Relaxed crystal structures

W3TeSe5 (Cm), relaxed in r2SCAN+rVV10:
{"group": "Cm", "cell": {"a": 5.783, "b": 10.016, "c": 6.996, "beta": 105.75}, "sites": [["W", "2a", 0.339, 0, 0], ["W", "4b", 0.8312, 0.1694, 0.0012], ["Te", "2a", 0.0921, 0, 0.279], ["Se", "2a", 0.9209, 0, 0.7616], ["Se", "4b", 0.0812, 0.3336, 0.2469], ["Se", "4b", 0.9198, 0.3328, 0.7534]]}

W2TeSe3 (R3m), relaxed in r2SCAN+rVV10:
{"group": "R3m", "cell": {"a": 6.718, "c": 20.322}, "sites": [["W", "9b", 0.171, 0.829, 0], ["W", "3a", 0, 0, 0.6674], ["Te", "3a", 0, 0, 0.0905], ["Te", "3a", 0, 0, 0.9096], ["Se", "9b", 0.5001, 0.4999, 0.0816], ["Se", "9b", 0.5014, 0.4986, 0.9189]]}

W3Te2Se4 (Cm), relaxed in r2SCAN+rVV10:
{"group": "Cm", "cell": {"a": 5.86, "b": 10.157, "c": 7.136, "beta": 106.97}, "sites": [["W", "2a", 0.3427, 0, 0], ["W", "4b", 0.8172, 0.175, 0.0012], ["Te", "2a", 0.0866, 0, 0.2624], ["Te", "2a", 0.8984, 0, 0.739], ["Se", "4b", 0.0786, 0.3332, 0.2451], ["Se", "4b", 0.9057, 0.3328, 0.7562]]}

W3TeSe5 (Cm), relaxed in r2SCAN+rVV10:
{"group": "Cm", "cell": {"a": 5.781, "b": 10.019, "c": 14.08, "beta": 106.97}, "sites": [["W", "2a", 0.339, 0, 0], ["W", "4b", 0.8308, 0.1691, -0.0001], ["Te", "2a", 0.1002, 0, 0.1394], ["Se", "2a", 0.9153, 0, 0.8802], ["Se", "4b", 0.0872, 0.3329, 0.1228], ["Se", "4b", 0.912, 0.3333, 0.8763], ["W", "2a", 0.3281, 0, 0.5152], ["W", "4b", 0.8208, 0.1693, 0.5158], ["Te", "2a", 0.8895, 0, 0.3761], ["Se", "2a", 0.0752, 0, 0.6353], ["Se", "4b", 0.0776, 0.3336, 0.6392], ["Se", "4b", 0.9029, 0.3328, 0.3926]]}

W3Te2Se4 (Cmcm), relaxed in r2SCAN+rVV10:
{"group": "Cmcm", "cell": {"a": 10.148, "b": 5.855, "c": 13.621}, "sites": [["W", "4c", 0, 0.1735, 0.25], ["W", "8g", 0.1749, 0.6489, 0.25], ["Te", "8f", 0, 0.8231, 0.3814], ["Se", "16h", 0.3331, 0.824, 0.3725]]}

W3Te2Se4 (C2/m), relaxed in r2SCAN+rVV10:
{"group": "C2/m", "cell": {"a": 15.092, "b": 10.02, "c": 6.121, "beta": 115.1}, "sites": [["W", "4i", 0.2456, 0, 0.1775], ["W", "8j", 0.2414, 0.3339, 0.1711], ["Te", "8j", 0.1346, 0.3294, 0.4516], ["Se", "4i", 0.156, 0, 0.4753], ["Se", "4i", 0.3884, 0, 0.0644], ["Se", "8j", 0.3858, 0.3363, 0.0601]]}
